Relaxed point defects in SbAs3In4 (Pmn21)

Each is one defect in a periodic cell, named by the atoms that it adds and removes. Nearby atoms may have rearranged, and its site needn't be the most stable one. Unless it was free, the lattice is the bulk crystal's, which may come from another functional.

In in place of one Sb atom (As36In49Sb11, charge +4), relaxed in r2SCAN+rVV10:
96
Lattice="8.7311 7.5591 -7.1874 -8.7311 7.5591 -7.1874 0 15.1183 7.1874" pbc="T T T"
In -0.004 13.878 -11.557
In 0 21.472 -11.13
As -2.174 12.568 -10.782
As 2.168 12.566 -10.783
As 0 16.39 -10.762
In -0.001 8.94 -8.16
In -2.256 12.503 -8.158
In 2.247 12.503 -8.16
In 0 16.514 -8.13
In -2.268 20.106 -8.13
In 2.273 20.103 -8.125
In 0.003 24.08 -8.111
In -4.336 8.739 -7.98
In 4.334 8.738 -7.982
In -4.34 16.362 -8.002
In 4.34 16.36 -8.007
As -6.562 10.026 -7.178
As 6.561 10.02 -7.176
As -2.192 10.07 -7.183
As 2.191 10.071 -7.184
As -4.358 13.844 -7.161
As 4.352 13.842 -7.163
Sb -0.004 13.883 -7.162
As 2.188 17.649 -7.187
As -2.188 17.653 -7.189
Sb 0.002 21.434 -7.19
Sb 0 28.96 -7.174
In 2.102 10.13 -4.551
In -2.094 25.236 -4.552
In 2.088 25.235 -4.553
In -4.384 6.164 -4.54
In 4.38 6.165 -4.541
In -6.658 10.082 -4.543
In -2.099 10.131 -4.55
In 6.657 10.08 -4.541
In -4.337 13.745 -4.518
In 4.335 13.745 -4.522
In -6.589 17.704 -4.526
In -2.091 17.7 -4.543
In 2.089 17.696 -4.543
In 6.587 17.702 -4.529
In -4.362 21.27 -4.54
In 4.359 21.267 -4.537
In -0.002 6.343 -4.409
In -0.001 13.915 -4.35
In -0.002 21.452 -4.365
As -2.17 5.015 -3.592
As 2.166 5.017 -3.594
Sb -4.361 8.801 -3.611
Sb 4.361 8.8 -3.606
As 0.001 8.862 -3.568
As -6.53 12.553 -3.63
As -2.159 12.581 -3.594
As 2.159 12.58 -3.596
As 6.528 12.553 -3.636
Sb -4.344 16.367 -3.573
As -0.001 16.437 -3.588
Sb 4.344 16.366 -3.573
As 2.166 20.148 -3.594
As -6.555 20.153 -3.589
As -2.169 20.151 -3.594
As 6.555 20.153 -3.589
Sb -4.361 23.913 -3.591
Sb 4.355 23.912 -3.592
As -0.002 23.975 -3.599
In 0.001 1.331 -1.001
In -2.476 4.827 -1.003
In 2.463 4.837 -1.002
In 0 9.166 -0.959
In -2.258 12.578 -0.964
In 2.263 12.58 -0.966
In 0.002 16.541 -0.956
In -6.457 20.092 -0.953
In -2.274 20.096 -0.962
In 2.272 20.097 -0.962
In 6.459 20.091 -0.954
In -4.356 16.328 -0.766
In 4.358 16.331 -0.766
In -0.009 6.322 -0.235
As -2.227 10.097 0.019
As 2.225 10.101 0.02
As -4.363 13.797 0.009
As 4.367 13.8 0.006
Sb 0.002 13.888 0.003
As -6.527 17.638 -0.004
As -2.195 17.646 0.004
As 2.196 17.647 0.005
As 6.53 17.637 -0.003
As -4.368 21.352 0.014
Sb -0.001 21.425 -0.011
As 4.369 21.35 0.013
In -2.095 17.655 2.638
In 2.091 17.657 2.638
In -0.001 13.866 2.805
As -0.001 8.925 3.574
As -0.002 16.394 3.572

In in place of one Sb atom (As36In49Sb11, charge -2), relaxed in r2SCAN+rVV10:
96
Lattice="8.7311 7.5591 -7.1874 -8.7311 7.5591 -7.1874 0 15.1183 7.1874" pbc="T T T"
In 0.008 13.92 -11.571
As -2.162 12.608 -10.79
As 2.175 12.606 -10.788
As 0.004 16.446 -10.792
In -0.005 8.937 -8.13
In -2.272 12.54 -8.144
In 2.266 12.539 -8.142
In -0.005 16.508 -8.147
In -2.294 20.079 -8.14
In 2.284 20.078 -8.139
In -0.004 24.082 -8.139
In -4.379 8.74 -7.962
In 4.37 8.738 -7.963
In -4.386 16.311 -7.953
In 4.376 16.31 -7.954
As -6.505 10.082 -7.199
As -2.208 10.077 -7.208
As 2.2 10.075 -7.208
As 6.497 10.075 -7.198
As -4.351 13.785 -7.194
As 4.346 13.783 -7.195
Sb -0.004 13.866 -7.194
As -2.203 17.628 -7.183
As 2.193 17.627 -7.183
Sb -0.005 21.424 -7.207
Sb -0.005 29.005 -7.195
In -4.345 6.162 -4.557
In 4.357 6.164 -4.557
In -2.085 10.132 -4.562
In 2.093 10.131 -4.56
In -6.617 10.156 -4.557
In 6.625 10.157 -4.557
In -4.371 13.707 -4.557
In 4.38 13.705 -4.559
In -6.656 17.69 -4.572
In 6.661 17.69 -4.571
In -2.102 17.685 -4.545
In 2.108 17.684 -4.545
In -4.364 21.29 -4.538
In 4.373 21.291 -4.537
In -2.095 25.264 -4.536
In 2.103 25.263 -4.535
In 0.005 13.892 -4.378
In 0.005 21.465 -4.399
In 0.007 6.347 -4.336
As -2.181 5.022 -3.595
As 2.194 5.02 -3.599
Sb -4.358 8.8 -3.592
Sb 4.367 8.8 -3.591
As 0.004 8.894 -3.604
As -6.561 12.6 -3.57
As -2.169 12.591 -3.596
As 2.177 12.59 -3.596
As 6.571 12.603 -3.571
Sb -4.38 16.358 -3.607
As 0.003 16.421 -3.598
Sb 4.386 16.355 -3.606
As -6.561 20.145 -3.602
As -2.162 20.148 -3.599
As 2.171 20.147 -3.601
As 6.569 20.146 -3.601
Sb -4.367 23.928 -3.59
Sb 4.377 23.929 -3.59
As 0.004 23.985 -3.591
In -2.302 12.533 -0.95
In -0.005 16.476 -0.959
In -6.475 20.097 -0.959
In -2.26 20.079 -0.953
In 2.249 20.078 -0.954
In 6.465 20.096 -0.959
In -0.003 1.425 -0.929
In -2.193 5.021 -0.913
In 2.186 5.03 -0.918
In -0.009 8.825 -0.93
In 2.29 12.531 -0.949
In -4.382 16.333 -0.796
In 4.372 16.332 -0.796
In -0.005 6.292 -0.007
As -2.197 10.097 -0.022
As 2.184 10.095 -0.023
As -4.379 13.828 0.013
Sb -0.005 13.845 -0.005
As 4.369 13.827 0.013
As -2.195 17.618 -0.016
As 2.186 17.618 -0.017
As 6.531 17.649 0.011
As -6.539 17.65 0.012
As -4.361 21.335 -0.013
As 4.352 21.333 -0.013
Sb -0.004 21.421 0.02
In -2.086 17.711 2.629
In 2.095 17.709 2.628
In 0.007 6.35 2.695
In 0.005 13.915 2.809
As 0.004 8.863 3.618
As 0.004 16.435 3.602
